Relaxed point defects in Li2Zn2W2O9 (P-3c1)

Each is one defect in a periodic cell, named by the atoms that it adds and removes. Nearby atoms may have rearranged, and its site needn't be the most stable one. Unless it was free, the lattice is the bulk crystal's, which may come from another functional.

W in place of one O atom (Li16O71W17Zn16, charge +2), loosely relaxed in r2SCAN:
120
Lattice="10.2738 0 0 5.1369 8.8974 0 0 0 14.131" pbc="T T T"
Li 5.113 2.971 0.063
Li 10.294 3.01 0.086
Li 12.982 7.416 0.329
O 0.897 1.422 1.062
O 6.086 1.357 1.113
O 3.309 2.957 1.099
O 8.464 3.016 1.135
O 6.06 4.511 1.161
O 11.21 4.546 1.233
O 3.514 5.747 1.317
O 8.483 5.962 1.321
O 5.983 7.412 1.255
O 11.051 7.423 1.271
O 8.636 8.836 1.27
O 13.844 8.896 1.363
W 5.223 0.047 1.934
W 2.577 4.313 1.948
W 7.656 4.399 1.913
W 0.162 0.207 2.072
W 7.514 7.634 2.486
Zn 7.799 1.428 2.595
Zn 10.323 5.912 2.697
Zn 4.985 5.96 2.763
Zn 2.44 1.238 3.389
O 7.014 3.209 3.43
O 6.95 5.823 3.424
O 4.462 1.254 3.487
O 1.892 3.119 3.512
O 4.012 4.413 3.53
O 9.137 4.473 3.495
O 12.102 5.642 3.544
O 9.408 7.618 3.461
O 11.711 8.885 3.47
O 9.624 1.291 3.567
O 14.703 7.681 3.688
Zn 12.782 7.347 4.195
Zn 5.17 2.991 4.295
Zn 10.311 3.028 4.358
W 7.762 4.47 5.027
Zn 7.494 7.584 5.026
W 5.163 0.047 5.057
W 2.594 4.463 5.093
W 15.205 8.865 5.201
O 11.019 1.412 5.73
O 6.089 4.345 5.667
O 11.184 7.534 5.71
O 5.902 1.48 5.799
O 3.506 3.084 5.806
O 8.631 3.143 5.83
O 11.213 4.295 5.796
O 13.552 5.932 5.843
O 8.371 5.966 5.827
O 3.551 0.001 5.871
O 8.491 0.023 5.963
O 5.84 7.569 6.071
Li 2.56 1.527 6.937
Li 10.278 5.932 6.891
Li 7.652 1.555 6.976
Li 5.096 5.891 6.952
Li 5.084 2.956 7.326
Li 10.272 2.998 7.359
Li 12.834 7.417 7.377
Li 7.692 7.402 7.767
O 6.959 2.981 8.249
O 6.78 0.135 8.297
O 4.225 1.368 8.298
O 9.355 1.386 8.311
O 1.842 2.979 8.276
O 4.189 4.57 8.271
O 9.317 4.574 8.259
O 6.759 5.803 8.317
O 11.908 5.805 8.278
O 9.568 7.431 8.302
O 1.627 0.121 8.36
O 4.381 7.443 8.363
W 5.152 0.018 9.031
W 7.694 4.424 9.008
W 12.832 4.451 9.014
W 10.241 0.026 9.071
Zn 10.288 5.94 9.84
Zn 2.56 1.487 9.859
Zn 7.705 1.471 9.907
Zn 5.123 5.936 9.86
O 3.696 0.007 10.582
O 8.83 0.002 10.623
O 5.854 1.263 10.586
O 10.995 1.251 10.611
O 3.294 3.197 10.562
O 8.434 3.199 10.555
O 6.262 4.448 10.565
O 11.393 4.45 10.572
O 8.439 5.7 10.56
O 13.551 5.708 10.574
O 5.851 7.64 10.62
O 11.011 7.654 10.578
Zn 7.71 7.413 11.196
Zn 5.134 2.974 11.313
Zn 10.278 2.967 11.332
Zn 12.846 7.416 11.395
W 2.579 4.456 12.122
W 7.707 4.455 12.118
W 10.28 8.887 12.142
W 5.159 8.89 12.183
O 6.799 3.085 12.838
O 11.911 3.11 12.844
O 4.22 4.315 12.843
O 6.964 5.914 12.847
O 4.411 1.444 12.889
O 9.559 1.483 12.867
O 9.335 4.363 12.87
O 12.161 5.93 12.877
O 9.391 7.503 12.864
O 14.517 7.542 12.93
O 6.799 8.789 12.898
O 11.918 8.789 12.866
Li 7.743 1.473 13.764
Li 10.383 5.948 13.806
Li 2.544 1.564 13.869
Li 5.121 5.911 13.861
Li 7.744 7.348 13.893

W in place of one O atom (Li16O71W17Zn16, charge +4, atomic moments summing to 1.9 μB), loosely relaxed in r2SCAN:
120
Lattice="10.2738 0 0 5.1369 8.8974 0 0 0 14.131" pbc="T T T"
Li 5.083 2.961 0.029
Li 10.29 3.061 0.014
Li 12.852 7.34 0.113
O 6.041 1.398 1.149
O 11.056 1.474 1.095
O 3.3 2.935 1.068
O 8.404 3.018 1.109
O 8.569 0.116 1.165
O 11.205 4.528 1.235
O 6.054 4.619 1.268
O 3.497 5.736 1.277
O 11.038 7.46 1.29
O 8.601 8.808 1.341
O 8.5 5.969 1.399
O 6.078 7.615 1.39
W 10.173 0.222 1.903
W 2.589 4.29 1.923
W 5.217 0.067 1.957
W 7.672 4.374 1.952
Zn 10.375 5.858 2.643
W 7.646 7.531 2.6
Zn 7.668 1.512 2.735
Zn 4.974 5.901 2.721
Zn 2.368 1.189 3.521
O 4.443 1.213 3.535
O 9.571 1.289 3.451
O 1.888 3.086 3.499
O 6.968 3.246 3.468
O 4.005 4.389 3.505
O 9.111 4.444 3.499
O 12.109 5.616 3.536
O 6.973 5.909 3.521
O 9.431 7.546 3.497
O 14.68 7.696 3.501
O 11.715 8.89 3.479
Zn 12.779 7.31 4.255
Zn 5.122 3.01 4.381
Zn 10.331 3.016 4.357
W 5.22 0.093 5.101
W 2.582 4.448 5.082
W 7.798 4.421 5.088
W 15.245 8.823 5.066
Zn 7.651 7.505 5.268
O 0.816 1.357 5.555
O 6.127 4.345 5.712
O 11.211 7.55 5.716
O 8.549 0.004 5.845
O 5.975 1.504 5.838
O 3.523 3.075 5.785
O 8.653 3.064 5.833
O 11.217 4.265 5.801
O 13.558 5.928 5.8
O 3.597 0.047 5.9
O 8.483 5.875 5.895
O 5.842 7.492 5.902
Li 2.606 1.54 6.998
Li 7.715 1.525 7.021
Li 5.097 5.885 6.966
Li 10.319 5.931 6.956
Li 5.123 2.97 7.431
Li 10.273 3.03 7.438
Li 12.847 7.406 7.422
Li 7.728 7.394 8.048
O 1.633 0.127 8.304
O 6.802 0.131 8.286
O 4.244 1.371 8.312
O 9.372 1.392 8.264
O 1.853 2.979 8.261
O 6.981 2.967 8.28
O 4.199 4.568 8.265
O 9.326 4.577 8.303
O 6.758 5.789 8.33
O 11.926 5.805 8.259
O 4.405 7.45 8.308
O 9.602 7.432 8.315
W 5.184 0.026 9.04
W 10.253 0.035 9.027
W 7.697 4.417 9.041
W 12.839 4.451 9.003
Zn 5.127 5.937 9.849
Zn 2.571 1.489 9.873
Zn 7.712 1.485 9.939
Zn 10.277 5.94 9.851
O 3.698 0.007 10.584
O 5.86 1.261 10.597
O 10.995 1.257 10.572
O 3.293 3.203 10.559
O 8.43 3.207 10.591
O 6.261 4.455 10.589
O 11.396 4.458 10.56
O 8.427 5.71 10.589
O 13.558 5.71 10.563
O 5.858 7.647 10.589
O 11.006 7.653 10.582
O 13.972 8.896 10.585
Zn 7.706 7.426 11.212
Zn 5.13 2.975 11.302
Zn 10.279 2.97 11.297
Zn 12.844 7.419 11.316
W 0.019 0.001 12.142
W 7.687 4.478 12.148
W 12.841 4.46 12.104
W 10.271 8.884 12.144
O 9.548 1.485 12.831
O 11.888 3.122 12.83
O 4.202 4.3 12.836
O 4.411 1.441 12.899
O 6.78 3.107 12.87
O 9.315 4.381 12.899
O 6.947 5.932 12.9
O 12.162 5.943 12.866
O 9.376 7.507 12.88
O 14.535 7.554 12.93
O 6.789 8.828 12.887
O 11.91 8.775 12.866
Li 7.704 1.488 13.675
Li 5.056 5.851 13.714
Li 10.346 5.926 13.678
Li 2.545 1.592 13.794
Li 7.723 7.431 13.879

W in place of one O atom (Li16O71W17Zn16, charge -2), loosely relaxed in r2SCAN:
120
Lattice="10.2738 0 0 5.1369 8.8974 0 0 0 14.131" pbc="T T T"
Li 7.795 7.224 0.117
Li 5.084 2.836 0.232
Li 10.27 2.908 0.169
Li 12.583 7.259 0.278
W 4.945 8.355 0.606
O 5.96 6.86 0.911
O 0.807 1.128 0.98
O 3.549 0.058 1.124
O 6.16 4.283 1.114
O 13.536 8.852 1.086
O 6.049 1.341 1.198
O 3.29 3.021 1.234
O 8.624 5.728 1.238
O 8.544 2.884 1.347
O 11.229 4.582 1.298
O 3.478 5.857 1.337
O 10.934 7.374 1.31
W 5.107 0.013 1.964
W 2.586 4.438 2.04
W 7.701 4.361 1.983
W 0.379 0.557 2.823
Zn 7.658 1.47 2.76
Zn 5.102 6.159 2.773
Zn 10.291 5.985 2.873
Zn 2.59 1.467 3.336
O 6.982 5.735 3.449
Zn 7.398 7.748 3.412
O 6.543 0.015 3.527
O 4.473 1.359 3.509
O 7 3.227 3.54
O 9.439 7.742 3.538
O 12.12 3.343 3.598
O 9.186 4.523 3.603
O 4.048 4.561 3.577
O 12.146 5.848 3.637
O 14.749 7.786 3.743
O 9.303 1.464 3.862
Zn 5.192 3.077 4.345
Zn 12.868 7.581 4.359
Zn 10.257 3.081 4.583
W 5.075 0.041 5.102
W 7.734 4.632 5.095
W 12.875 4.591 5.142
W 0.014 0 5.39
O 5.854 1.523 5.801
O 3.497 3.167 5.814
O 6.07 4.46 5.788
O 3.493 0.079 5.898
O 8.572 3.246 5.897
O 11.243 4.431 5.898
O 8.461 5.999 5.931
O 11.083 7.575 5.858
O 13.631 8.767 5.918
O 10.982 1.577 6.016
O 13.607 5.986 5.965
O 6.102 7.545 6.023
Li 7.672 1.52 6.707
Li 2.545 1.583 6.871
Li 5.2 5.974 6.902
Li 10.268 5.984 6.881
Li 7.755 7.502 7.121
Li 5.162 2.969 7.247
Li 12.931 7.497 7.287
Li 10.278 2.954 7.406
O 6.809 0.11 8.325
O 4.262 1.371 8.343
O 1.878 2.986 8.341
O 7.001 2.977 8.256
O 4.234 4.554 8.323
O 9.373 4.564 8.337
O 6.801 5.807 8.316
O 9.587 7.428 8.307
O 1.675 0.1 8.368
O 9.388 1.353 8.422
O 11.95 5.806 8.372
O 4.433 7.416 8.352
W 7.705 4.438 9.014
W 10.313 8.889 9.047
W 2.614 4.448 9.076
W 5.18 8.863 9.106
Zn 7.744 1.437 9.827
Zn 2.629 1.458 9.836
Zn 10.302 5.909 9.832
Zn 5.155 5.901 9.891
O 5.905 1.226 10.608
O 0.831 1.258 10.621
O 3.325 3.168 10.614
O 8.454 3.179 10.559
O 6.28 4.401 10.561
O 3.309 5.676 10.64
O 8.463 5.681 10.592
O 5.862 7.594 10.621
O 11.049 7.605 10.595
O 8.882 8.852 10.601
O 11.421 4.422 10.651
O 14.001 8.88 10.654
Zn 10.3 2.927 11.306
Zn 7.71 7.377 11.34
Zn 5.172 2.921 11.371
Zn 12.894 7.4 11.419
W 7.782 4.369 12.123
W 0.062 0.052 12.19
W 2.578 4.398 12.194
W 10.278 8.829 12.157
O 9.542 1.605 12.756
O 6.839 3.018 12.838
O 7.013 5.835 12.799
O 6.929 8.689 12.786
O 4.446 1.413 12.892
O 11.971 3.047 12.948
O 4.239 4.247 12.881
O 9.38 4.324 12.925
O 9.422 7.449 12.909
O 14.466 7.488 12.915
O 11.921 8.727 12.873
O 12.147 5.857 12.961
Li 7.658 1.416 13.895
Li 5.326 5.523 13.858
Li 10.235 5.832 14.039
Li 2.558 1.392 14.051

W in place of one O atom (Li16O71W17Zn16, charge +3, atomic moments summing to 0.9 μB), loosely relaxed in r2SCAN:
120
Lattice="10.2738 0 0 5.1369 8.8974 0 0 0 14.131" pbc="T T T"
Li 10.277 3.049 0.038
Li 5.091 2.969 0.062
Li 12.88 7.338 0.172
O 11.074 1.464 1.049
O 3.293 2.932 1.067
O 8.424 2.999 1.144
O 8.595 0.044 1.217
O 6.049 1.386 1.168
O 11.207 4.533 1.234
O 6.054 4.58 1.207
O 11.05 7.448 1.228
O 3.505 5.727 1.289
O 8.492 5.971 1.402
O 6.063 7.566 1.363
O 8.608 8.807 1.354
W 10.235 0.209 1.903
W 2.584 4.283 1.931
W 7.658 4.385 1.94
W 5.223 0.03 1.952
W 7.612 7.561 2.644
Zn 7.695 1.503 2.705
Zn 4.977 5.896 2.733
Zn 10.362 5.856 2.666
Zn 2.359 1.181 3.497
O 9.607 1.278 3.452
O 1.882 3.088 3.5
O 6.973 3.236 3.46
O 4.006 4.374 3.509
O 9.115 4.452 3.505
O 12.117 5.614 3.535
O 6.943 5.83 3.462
O 9.501 7.561 3.462
O 11.736 8.886 3.465
O 4.439 1.203 3.551
O 4.428 7.671 3.552
Zn 12.789 7.319 4.234
Zn 5.135 2.979 4.356
Zn 10.307 3.012 4.358
W 5.223 0.073 5.097
W 2.589 4.442 5.085
W 7.766 4.471 5.069
Zn 7.575 7.631 5.14
W 15.259 8.817 5.095
O 0.808 1.375 5.584
O 6.098 4.344 5.704
O 11.247 7.537 5.705
O 8.548 0.023 5.849
O 5.979 1.497 5.825
O 3.517 3.066 5.795
O 8.647 3.129 5.834
O 11.218 4.273 5.801
O 13.567 5.912 5.813
O 8.395 5.956 5.861
O 3.647 0.007 5.963
O 5.825 7.533 6.029
Li 10.298 5.94 6.917
Li 2.598 1.534 6.973
Li 7.706 1.546 6.985
Li 5.101 5.883 6.962
Li 5.113 2.968 7.383
Li 10.271 3.03 7.395
Li 12.842 7.416 7.37
Li 7.715 7.394 7.873
O 1.633 0.123 8.325
O 6.794 0.136 8.286
O 4.24 1.38 8.319
O 9.37 1.393 8.269
O 1.847 2.982 8.267
O 6.974 2.977 8.277
O 4.196 4.568 8.271
O 9.32 4.588 8.289
O 6.756 5.8 8.342
O 11.921 5.808 8.258
O 4.388 7.449 8.334
O 9.587 7.434 8.323
W 5.175 0.027 9.039
W 10.248 0.034 9.039
W 7.697 4.425 9.037
W 12.834 4.456 9.005
Zn 10.277 5.947 9.843
Zn 2.567 1.491 9.855
Zn 7.709 1.485 9.92
Zn 5.126 5.94 9.853
O 3.698 0.014 10.59
O 8.831 0.003 10.593
O 5.86 1.265 10.595
O 10.995 1.258 10.582
O 3.29 3.204 10.561
O 8.432 3.208 10.582
O 6.26 4.457 10.592
O 11.393 4.461 10.561
O 8.431 5.708 10.591
O 13.554 5.714 10.567
O 5.856 7.647 10.601
O 11.007 7.657 10.583
Zn 7.708 7.427 11.21
Zn 5.131 2.976 11.306
Zn 10.278 2.972 11.307
Zn 12.844 7.424 11.345
W 7.695 4.477 12.148
W 12.845 4.46 12.109
W 10.268 8.889 12.146
W 0.019 0 12.151
O 9.541 1.482 12.837
O 11.891 3.122 12.829
O 4.205 4.303 12.842
O 4.41 1.447 12.899
O 6.792 3.099 12.861
O 9.322 4.379 12.9
O 6.954 5.928 12.9
O 12.163 5.942 12.869
O 9.374 7.512 12.88
O 14.534 7.547 12.927
O 6.788 8.822 12.895
O 11.912 8.785 12.86
Li 7.699 1.482 13.702
Li 10.365 5.95 13.743
Li 2.536 1.584 13.825
Li 5.077 5.859 13.772
Li 7.731 7.411 13.939

W in place of one O atom (Li16O71W17Zn16, charge +1, atomic moments summing to 0.9 μB), loosely relaxed in r2SCAN:
120
Lattice="10.2738 0 0 5.1369 8.8974 0 0 0 14.131" pbc="T T T"
Li 5.108 2.96 0.083
Li 10.289 2.993 0.129
Li 13.008 7.456 0.391
O 0.911 1.45 1.053
O 6.074 1.374 1.104
O 3.306 2.971 1.094
O 8.47 3.05 1.144
O 6.057 4.488 1.112
O 11.189 4.551 1.231
O 3.471 5.747 1.298
O 8.466 5.988 1.341
O 5.878 7.318 1.339
O 11.07 7.43 1.258
O 8.665 8.843 1.27
O 8.713 0.043 1.351
W 5.239 0.048 1.939
W 2.557 4.318 1.946
W 7.626 4.417 1.917
W 0.227 0.201 2.081
W 7.495 7.659 2.517
Zn 7.853 1.412 2.586
Zn 10.302 5.929 2.711
Zn 4.959 5.997 2.749
Zn 2.442 1.257 3.374
O 7.022 3.187 3.421
O 6.908 5.755 3.432
O 6.585 0.018 3.474
O 4.46 1.276 3.494
O 1.886 3.136 3.511
O 4.002 4.431 3.523
O 9.14 4.479 3.504
O 12.089 5.652 3.549
O 9.477 7.662 3.476
O 9.643 1.29 3.57
O 14.654 7.669 3.712
Zn 12.767 7.368 4.183
Zn 5.173 3 4.26
Zn 10.303 3.019 4.341
W 7.747 4.464 5.017
Zn 7.503 7.56 5.014
W 5.162 0.04 5.054
W 2.589 4.468 5.09
W 15.245 8.852 5.184
O 11.05 1.408 5.727
O 6.08 4.326 5.68
O 11.205 7.542 5.726
O 5.895 1.485 5.793
O 3.496 3.082 5.8
O 8.626 3.135 5.819
O 11.21 4.297 5.8
O 8.367 5.948 5.835
O 8.527 0.03 5.947
O 13.55 5.919 5.866
O 8.699 8.875 5.891
O 5.861 7.564 6.097
Li 2.556 1.523 6.9
Li 7.657 1.551 6.93
Li 5.101 5.884 6.923
Li 10.283 5.934 6.862
Li 5.092 2.953 7.278
Li 10.273 2.993 7.313
Li 12.838 7.423 7.324
Li 7.682 7.405 7.722
O 6.962 2.979 8.249
O 6.778 0.13 8.29
O 4.227 1.367 8.293
O 9.357 1.387 8.315
O 1.843 2.978 8.273
O 4.191 4.564 8.269
O 9.319 4.572 8.259
O 6.76 5.801 8.323
O 11.909 5.804 8.276
O 9.563 7.428 8.303
O 1.628 0.119 8.367
O 4.379 7.442 8.366
W 5.151 0.016 9.025
W 7.697 4.421 9.009
W 12.833 4.45 9.01
W 10.24 0.025 9.072
Zn 2.558 1.486 9.846
Zn 10.287 5.939 9.833
Zn 7.705 1.471 9.894
Zn 5.125 5.935 9.851
O 3.694 0.006 10.578
O 8.828 0 10.622
O 0.722 1.25 10.614
O 5.853 1.263 10.577
O 3.294 3.194 10.557
O 8.437 3.197 10.553
O 6.262 4.446 10.566
O 11.392 4.446 10.567
O 8.438 5.7 10.562
O 13.553 5.707 10.567
O 5.851 7.637 10.621
O 11.012 7.653 10.574
Zn 7.71 7.412 11.219
Zn 5.135 2.972 11.32
Zn 10.279 2.965 11.35
Zn 12.846 7.413 11.407
W 2.579 4.452 12.118
W 7.709 4.453 12.121
W 10.277 8.888 12.137
W 5.157 8.887 12.187
O 6.808 3.075 12.83
O 11.916 3.106 12.84
O 4.22 4.317 12.838
O 4.408 1.449 12.874
O 9.558 1.482 12.861
O 9.339 4.363 12.864
O 6.968 5.913 12.853
O 12.151 5.926 12.861
O 9.386 7.505 12.859
O 14.511 7.537 12.923
O 6.795 8.774 12.906
O 11.914 8.796 12.856
Li 7.763 1.457 13.83
Li 10.389 5.961 13.842
Li 2.536 1.546 13.927
Li 5.114 5.914 13.915
Li 7.739 7.349 13.938

W in place of one O atom (Li16O71W17Zn16, charge -1, atomic moments summing to 1 μB), loosely relaxed in r2SCAN:
120
Lattice="10.2738 0 0 5.1369 8.8974 0 0 0 14.131" pbc="T T T"
Li 2.592 1.504 0.016
Li 5.073 3.019 0.248
Li 7.751 7.349 0.229
Li 10.265 3.062 0.314
Li 12.57 7.221 0.313
W 9.815 0.002 0.355
O 8.152 0.091 1.005
O 11.023 1.354 1.11
O 3.452 0.044 1.197
O 5.876 1.418 1.17
O 3.272 3.027 1.185
O 5.826 7.502 1.193
O 8.398 2.934 1.253
O 6.067 4.58 1.262
O 11.215 4.607 1.306
O 3.484 5.823 1.323
O 8.61 5.769 1.26
O 10.903 7.436 1.302
W 5.05 0.063 1.977
W 2.581 4.413 2.034
W 7.698 4.407 2.011
W 0.617 0.065 2.678
Zn 5.12 5.966 2.742
Zn 7.796 1.431 2.815
Zn 10.325 5.969 2.84
O 6.566 0.038 3.5
Zn 2.503 1.424 3.506
O 7.034 3.148 3.538
O 9.195 4.473 3.547
O 4.425 1.296 3.552
O 9.588 1.285 3.605
O 12.121 3.307 3.59
O 4.05 4.458 3.565
O 6.999 5.645 3.559
O 12.176 5.803 3.63
O 9.534 7.672 3.589
O 4.52 7.61 3.668
Zn 7.57 7.583 3.776
Zn 5.213 2.998 4.338
Zn 12.899 7.547 4.259
Zn 10.279 2.978 4.418
W 7.762 4.519 5.114
W 12.887 4.538 5.144
W 10.29 8.888 5.117
W 5.256 8.845 5.241
O 5.909 1.484 5.805
O 3.516 3.113 5.811
O 8.668 3.112 5.816
O 13.735 8.75 5.754
O 11.074 1.508 5.907
O 6.125 4.348 5.851
O 11.259 4.376 5.892
O 8.498 5.899 5.934
O 11.183 7.543 5.88
O 8.694 8.894 5.902
O 13.64 5.929 5.952
O 6.122 7.519 6.057
Li 7.766 1.457 6.696
Li 2.609 1.543 6.856
Li 5.211 5.929 6.871
Li 10.319 5.952 6.853
Li 5.193 2.941 7.242
Li 7.78 7.418 7.164
Li 12.929 7.468 7.175
Li 10.319 2.966 7.275
O 6.812 0.098 8.293
O 9.376 1.347 8.304
O 4.26 1.362 8.314
O 7.024 2.942 8.303
O 1.893 2.989 8.325
O 9.388 4.531 8.349
O 11.962 5.81 8.334
O 4.441 7.423 8.288
O 9.579 7.416 8.312
O 1.665 0.134 8.405
O 4.245 4.567 8.367
O 6.828 5.762 8.36
W 5.13 8.88 9.038
W 10.32 8.89 9.024
W 7.743 4.394 9.061
W 2.594 4.458 9.075
Zn 7.727 1.444 9.829
Zn 2.598 1.487 9.799
Zn 5.162 5.866 9.826
Zn 10.295 5.922 9.797
O 5.881 1.232 10.58
O 11.01 1.324 10.622
O 8.448 3.141 10.626
O 3.306 3.181 10.631
O 6.287 4.399 10.621
O 11.422 4.462 10.622
O 8.47 5.646 10.635
O 3.318 5.707 10.649
O 5.904 7.552 10.575
O 11.013 7.618 10.578
O 8.846 8.88 10.583
O 14.006 8.855 10.61
Zn 7.769 7.356 11.293
Zn 5.142 2.918 11.372
Zn 10.288 3.006 11.418
Zn 12.855 7.418 11.423
W 5.316 8.876 12.037
W 10.241 8.852 12.135
W 2.578 4.444 12.189
W 7.701 4.417 12.18
O 6.941 8.747 12.797
O 11.904 8.749 12.809
O 4.424 1.441 12.868
O 6.752 3.076 12.905
O 11.917 3.095 12.906
O 4.208 4.314 12.928
O 9.336 4.276 12.926
O 7 5.885 12.916
O 12.128 5.907 12.943
O 9.387 7.474 12.898
O 9.539 1.404 12.998
O 14.551 7.501 13.014
Li 7.371 1.504 13.92
Li 5.124 5.839 13.955
Li 10.198 5.909 14.018

W in place of one Li atom (Li15O72W17Zn16, charge +5), loosely relaxed in r2SCAN:
120
Lattice="10.2738 0 0 5.1369 8.8974 0 0 0 14.131" pbc="T T T"
Li 5.163 2.945 0.117
Li 7.712 7.448 0.118
Li 12.812 7.405 0.12
W 10.275 2.964 0.245
O 6.137 4.515 1.028
O 3.404 5.781 1.029
O 5.866 7.504 1.029
O 3.496 0.154 1.223
O 6.09 1.342 1.222
O 10.939 1.526 1.224
O 3.285 2.953 1.248
O 8.697 3.112 1.225
O 11.188 4.259 1.224
O 10.96 7.399 1.225
O 8.622 0.138 1.254
O 8.65 5.814 1.257
W 5.137 0 1.957
W 2.817 4.498 2.033
W 7.539 4.637 2.033
W 5.057 8.657 2.037
Zn 7.659 1.431 2.719
Zn 2.638 1.466 2.722
Zn 10.256 5.996 2.718
O 1.395 0.075 3.402
O 7.076 3.202 3.403
O 4.096 4.414 3.437
O 12.081 5.619 3.407
O 6.971 5.784 3.444
O 14.621 7.59 3.439
O 4.458 1.27 3.513
O 9.515 7.673 3.515
O 11.713 8.848 3.514
O 9.48 1.253 3.584
O 1.883 3.135 3.579
O 9.186 4.51 3.585
Zn 10.275 2.966 3.947
Zn 5.242 2.91 4.32
Zn 12.743 7.351 4.318
Zn 7.702 7.531 4.317
Zn 5.137 5.93 4.356
W 10.213 0.146 5.086
W 12.747 4.322 5.084
W 7.865 4.427 5.089
W 10.275 8.895 5.084
O 6.068 4.428 5.549
O 13.647 5.875 5.548
O 5.975 7.489 5.547
O 5.846 1.486 5.805
O 11.209 7.538 5.808
O 8.632 8.766 5.805
O 11.021 1.454 5.933
O 3.47 3.08 5.855
O 8.594 3.072 5.933
O 11.21 4.363 5.932
O 8.439 5.907 5.869
O 13.78 8.799 5.866
Li 2.591 1.43 6.897
Li 7.651 1.49 6.898
Li 10.309 5.971 6.898
Li 5.14 5.926 7.159
Li 5.097 2.9 7.348
Li 10.275 2.963 7.278
Li 7.784 7.408 7.349
Li 12.812 7.483 7.351
O 1.633 0.075 8.297
O 6.777 0.142 8.294
O 4.195 1.344 8.291
O 6.958 2.997 8.293
O 4.228 4.54 8.307
O 6.794 5.834 8.311
O 11.965 5.819 8.293
O 4.398 7.407 8.314
O 9.583 7.404 8.292
O 9.396 1.376 8.399
O 1.813 2.994 8.399
O 9.343 4.516 8.4
W 2.602 4.48 9.046
W 7.661 4.456 9.048
W 5.153 8.85 9.05
W 10.275 8.896 9.019
Zn 7.678 1.447 9.789
Zn 2.61 1.47 9.787
Zn 10.263 5.971 9.789
Zn 5.138 5.932 10.031
Zn 10.274 2.966 10.499
O 8.864 0.049 10.648
O 0.777 1.242 10.625
O 5.848 1.253 10.575
O 8.393 3.147 10.625
O 3.231 3.195 10.647
O 6.266 4.427 10.639
O 11.379 4.501 10.623
O 8.457 5.643 10.647
O 13.545 5.704 10.637
O 5.88 7.658 10.643
O 11.008 7.65 10.576
O 8.834 8.884 10.573
Zn 5.093 2.948 11.299
Zn 7.747 7.382 11.302
Zn 12.852 7.46 11.302
W 5.139 -0.001 12.115
W 10.305 0.057 12.169
W 7.741 4.394 12.167
W 12.779 4.444 12.165
O 4.473 1.498 12.858
O 6.826 3.071 12.911
O 4.134 4.316 12.872
O 7.04 5.871 12.871
O 12.089 5.899 12.905
O 9.307 7.574 12.86
O 14.514 7.606 12.872
O 11.902 8.721 12.865
O 6.769 8.827 12.915
O 9.635 1.558 13.097
O 11.811 3.118 13.098
O 9.373 4.22 13.098
Li 7.517 1.336 13.862
Li 2.79 1.394 13.864
Li 5.136 5.931 13.884
Li 10.243 6.168 13.86

W in place of one Li atom (Li15O72W17Zn16, charge +4, atomic moments summing to 1 μB), loosely relaxed in r2SCAN:
120
Lattice="10.2738 0 0 5.1369 8.8974 0 0 0 14.131" pbc="T T T"
Li 5.128 2.962 0.101
Li 7.703 7.408 0.138
Li 12.834 7.427 0.13
W 10.272 3.002 0.248
O 6.126 4.505 1.02
O 3.406 5.78 1.015
O 5.873 7.482 1.032
O 3.497 0.147 1.235
O 6.083 1.341 1.224
O 3.304 2.955 1.247
O 10.956 7.395 1.239
O 8.611 0.086 1.263
O 10.965 1.471 1.312
O 8.625 3.054 1.322
O 11.201 4.256 1.255
O 8.643 5.8 1.28
W 5.137 0.001 1.968
W 2.839 4.497 2.031
W 7.54 4.591 2.021
W 5.075 8.678 2.012
Zn 2.616 1.439 2.715
Zn 7.659 1.445 2.713
Zn 10.242 5.994 2.738
O 1.396 0.048 3.45
O 4.108 4.418 3.431
O 12.084 5.616 3.41
O 4.446 1.263 3.525
O 7.045 3.204 3.453
O 6.984 5.762 3.458
O 14.634 7.601 3.466
O 9.518 7.668 3.528
O 11.709 8.858 3.522
O 9.46 1.229 3.61
Zn 10.273 2.936 3.582
O 1.892 3.135 3.57
O 9.189 4.494 3.601
Zn 5.149 5.937 4.326
Zn 12.767 7.362 4.295
Zn 7.694 7.502 4.315
Zn 5.219 2.913 4.352
W 10.22 0.132 5.105
W 12.724 4.331 5.084
W 7.855 4.412 5.099
W 10.271 8.891 5.09
O 13.642 5.87 5.546
O 6.061 4.444 5.584
O 5.969 7.47 5.59
O 5.831 1.484 5.824
O 3.458 3.076 5.836
O 11.219 7.541 5.806
O 8.635 8.748 5.823
O 8.453 5.897 5.868
O 13.781 8.802 5.889
O 11.039 1.42 5.966
O 8.547 3.067 5.98
O 11.221 4.393 5.973
Li 2.595 1.422 6.9
Li 7.64 1.482 6.906
Li 10.307 5.986 6.911
Li 10.267 2.955 7.117
Li 5.162 5.932 7.106
Li 5.102 2.9 7.34
Li 7.787 7.415 7.32
Li 12.807 7.496 7.322
O 4.21 4.525 8.244
O 1.643 0.071 8.314
O 6.775 0.162 8.311
O 4.185 1.339 8.309
O 6.942 3.001 8.31
O 6.826 5.84 8.266
O 11.972 5.843 8.293
O 4.393 7.434 8.271
O 9.599 7.403 8.308
O 9.444 1.436 8.46
O 1.742 3.016 8.454
O 9.369 4.453 8.456
W 5.14 0.001 9.038
W 2.621 4.51 9.039
W 7.64 4.467 9.049
W 5.162 8.832 9.054
Zn 2.613 1.47 9.846
Zn 7.67 1.462 9.857
Zn 10.278 2.975 9.935
Zn 10.276 5.979 9.861
Zn 5.141 5.943 10.142
O 8.854 0.045 10.637
O 0.753 1.273 10.639
O 5.833 1.267 10.599
O 3.257 3.199 10.62
O 8.429 3.167 10.632
O 6.275 4.435 10.603
O 11.381 4.473 10.625
O 8.456 5.664 10.631
O 13.542 5.709 10.593
O 5.88 7.678 10.617
O 11.025 7.664 10.599
O 8.833 8.873 10.597
Zn 5.104 2.975 11.355
Zn 7.73 7.381 11.359
Zn 12.866 7.446 11.361
W 5.138 0.005 12.141
W 12.743 4.396 12.15
W 10.297 0.139 12.161
W 7.793 4.379 12.155
O 4.144 4.315 12.813
O 7.051 5.88 12.814
O 14.517 7.643 12.821
O 4.452 1.487 12.892
O 6.82 3.063 12.859
O 12.101 5.897 12.87
O 9.327 7.566 12.887
O 11.901 8.745 12.894
O 6.769 8.833 12.882
O 11.873 3.094 13.114
O 9.616 1.57 13.151
O 9.347 4.26 13.155
Li 2.744 1.409 13.881
Li 7.522 1.374 13.884
Li 5.154 5.936 13.86
Li 10.262 6.16 13.871
